Relaxed point defects in PaIr2Si2 (I4/mmm)

Each is one defect in a periodic cell, named by the atoms that it adds and removes. Nearby atoms may have rearranged, and its site needn't be the most stable one. Unless it was free, the lattice is the bulk crystal's, which may come from another functional.

One interstitial H atom (HIr4Pa2Si4), relaxed in r2SCAN with the lattice free:
11
Lattice="4.0376 4.0563 0 4.038 -4.0566 0 -2.019 2.0283 -5.0418" pbc="T T T"
H 4.039 2.018 -4.2
Si 4.033 -0.077 -3.86
Si 0.007 0.057 -3.86
Ir 4.039 -2.038 -2.493
Ir 2.02 -0.01 -2.521
Ir 4.039 2.018 -2.455
Ir 2.02 4.046 -2.537
Si 2.039 -2.048 -1.169
Si 2.001 2.028 -1.169
Pa 0.026 -0.019 -0.037
Pa 4.015 -0.001 -0.037
